Relaxed structures: P-4m2 AlGaAs2(001) [zincblende (100)] on P-43m Cu3VSe4(100)

4 cells of AlGaAs2(001) on 2 of Cu3VSe4(100), with [010] along [011]; the film is strained by −1.8% and −1.8% in the plane and +1.8% along its normal. The learned potential PET-MAD placed the film on the substrate, for up to three pairs of terminations. DFT then relaxed up to 6 Å on each side of the interface, with the rest of the substrate held and the rest of the film rigid, and the same atoms of each slab alone.

The interface (16 Al, 32 As, 24 Cu, 16 Ga, 32 Se and 8 V atoms), relaxed in r2SCAN+rVV10:
128
Lattice="5.5464 5.5464 0 -5.5464 5.5464 0 0 0 57.6" pbc="T T F"
Cu 2.764 2.769 6.973
Se 1.376 1.379 8.121
Se -1.466 4.08 8.066
Se 1.457 7.002 8.063
Se -1.387 9.703 8.121
V 2.77 8.315 9.429
Cu -0.022 2.81 9.457
V 2.768 2.768 9.516
Cu -2.738 5.523 9.454
Cu 2.727 5.563 9.456
Cu 0.015 8.27 9.455
Se 1.412 4.126 10.832
Se -1.422 6.956 10.831
Se 4.125 6.958 10.811
Se 1.412 9.669 10.81
Cu -2.773 2.773 12.238
Cu 2.773 2.773 12.238
Se 1.415 1.415 13.653
Se -1.415 4.131 13.653
Se 4.131 4.131 13.653
Se 1.415 6.962 13.653
V -2.773 2.773 15.011
Cu 0 2.773 15.011
V 2.773 2.773 15.011
Cu -2.773 5.546 15.011
Cu 2.773 5.546 15.011
Cu 0 8.32 15.011
Se -1.415 1.415 16.369
Se -4.131 4.131 16.369
Se 1.415 4.131 16.369
Se -1.415 6.962 16.369
Cu -2.773 2.773 17.784
Cu 2.773 2.773 17.784
Se 1.415 1.415 19.2
Se -1.415 4.131 19.2
Se 4.131 4.131 19.2
Se 1.415 6.962 19.2
V -2.773 2.773 20.558
Cu 0 2.773 20.558
V 2.773 2.773 20.558
Cu -2.773 5.546 20.558
Cu 2.773 5.546 20.558
Cu 0 8.32 20.558
Se -1.415 1.415 21.916
Se -4.131 4.131 21.916
Se 1.415 4.131 21.916
Se -1.415 6.962 21.916
Cu -2.772 2.774 23.311
Cu 2.774 2.774 23.333
Se -1.405 4.137 24.707
Se 1.41 6.953 24.707
Se -4.125 6.965 24.75
Se -1.417 9.673 24.751
V -2.771 2.772 26.043
Cu 0.013 2.81 26.091
Cu 2.736 5.535 26.092
Cu -2.732 5.556 26.091
V -2.771 8.318 26.11
Cu -0.007 8.28 26.092
Se -1.421 1.422 27.41
Se -4.12 4.122 27.41
Se 1.445 4.102 27.486
Se -1.44 6.988 27.486
Cu -2.77 2.773 28.814
Ga 0.006 5.542 29.331
Ga -5.54 5.541 29.859
As -3.916 7.167 30.164
As -1.618 9.464 30.163
As -1.498 4.04 30.306
As 1.508 7.046 30.305
Al 0.062 2.749 31.723
Al 2.799 5.486 31.722
Al -2.788 5.599 31.724
Al -0.051 8.335 31.724
As -1.377 1.378 33.154
As -4.158 4.159 33.154
As 1.392 4.156 33.195
As -1.38 6.928 33.196
Ga -2.767 2.768 34.603
Ga -5.541 5.542 34.613
Ga 0.006 5.541 34.627
Ga -2.768 8.315 34.627
As -1.381 4.155 36.058
As -4.154 6.928 36.058
As 1.392 6.928 36.058
As -1.381 9.702 36.058
Al 0.006 2.767 37.502
Al -2.767 5.54 37.502
Al 2.78 5.54 37.502
Al 0.006 8.313 37.502
As -1.379 1.379 38.943
As -4.152 4.153 38.943
As 1.394 4.153 38.943
As -1.379 6.926 38.943
Ga -2.765 2.765 40.388
Ga -5.538 5.538 40.388
Ga 0.008 5.538 40.388
Ga -2.765 8.311 40.388
As -1.381 4.155 41.831
As -4.154 6.928 41.831
As 1.392 6.928 41.831
As -1.381 9.702 41.831
Al 0.006 2.767 43.274
Al -2.767 5.54 43.274
Al 2.78 5.54 43.274
Al 0.006 8.313 43.274
As -1.379 1.379 44.715
As -4.152 4.153 44.715
As 1.394 4.153 44.715
As -1.379 6.926 44.715
Ga -2.765 2.765 46.161
Ga -5.538 5.538 46.161
Ga 0.008 5.538 46.161
Ga -2.765 8.311 46.161
As -1.387 4.149 47.593
As -4.148 6.934 47.596
As 1.398 6.934 47.596
As -1.387 9.695 47.593
Al 0.004 2.767 49.061
Al -2.77 5.537 49.058
Al 2.776 5.537 49.058
Al 0.004 8.313 49.061
Ga 2.77 2.769 50.642
As 1.163 4.381 50.581
As -1.165 6.704 50.58
As 4.381 6.704 50.58
Ga 2.77 8.315 50.642
As 1.163 9.928 50.581

The strained slab of P-4m2 AlGaAs2(001) [zincblende (100)] alone (16 Al, 32 As and 16 Ga atoms), relaxed in r2SCAN+rVV10:
64
Lattice="5.5464 5.5464 0 -5.5464 5.5464 0 0 0 33.6" pbc="T T F"
Ga 0.004 5.54 6.473
Ga 0.004 11.086 6.473
As -1.616 3.919 6.585
As -3.922 7.16 6.584
As 1.625 7.16 6.584
As -1.616 9.466 6.584
Al 0.004 2.766 8.124
Al -2.769 5.54 8.124
Al 2.777 5.54 8.124
Al 0.004 8.313 8.124
As 1.385 4.159 9.587
As -1.375 6.919 9.587
As 4.171 6.919 9.587
As 1.385 9.706 9.587
Ga 0.005 5.539 11.033
Ga -2.768 8.312 11.021
Ga 2.778 8.312 11.021
Ga 0.005 11.085 11.033
As -1.382 4.152 12.469
As -4.155 6.925 12.469
As 1.392 6.925 12.469
As -1.382 9.699 12.469
Al 0.005 2.764 13.913
Al -2.768 5.537 13.913
Al 2.779 5.537 13.913
Al 0.005 8.31 13.913
As 1.393 4.15 15.354
As -1.38 6.923 15.354
As 4.167 6.923 15.354
As 1.393 9.696 15.354
Ga 0.008 5.535 16.799
Ga -2.766 8.308 16.799
Ga 2.781 8.308 16.799
Ga 0.008 11.082 16.799
As -1.382 4.152 18.242
As -4.155 6.925 18.242
As 1.392 6.925 18.242
As -1.382 9.699 18.242
Al 0.005 2.764 19.685
Al -2.768 5.537 19.685
Al 2.779 5.537 19.685
Al 0.005 8.31 19.685
As 1.393 4.15 21.126
As -1.38 6.923 21.126
As 4.167 6.923 21.126
As 1.393 9.696 21.126
Ga 0.008 5.535 22.572
Ga -2.766 8.308 22.572
Ga 2.781 8.308 22.572
Ga 0.008 11.082 22.572
As -1.388 4.146 24.004
As -4.149 6.931 24.007
As 1.397 6.931 24.007
As -1.388 9.692 24.004
Al 0.003 2.764 25.472
Al -2.771 5.534 25.469
Al 2.775 5.534 25.469
Al 0.003 8.31 25.472
As 1.162 4.378 26.992
As -1.166 6.701 26.991
As 4.38 6.701 26.991
As 1.162 9.925 26.992
Ga -2.778 8.312 27.052
Ga 2.769 8.312 27.052
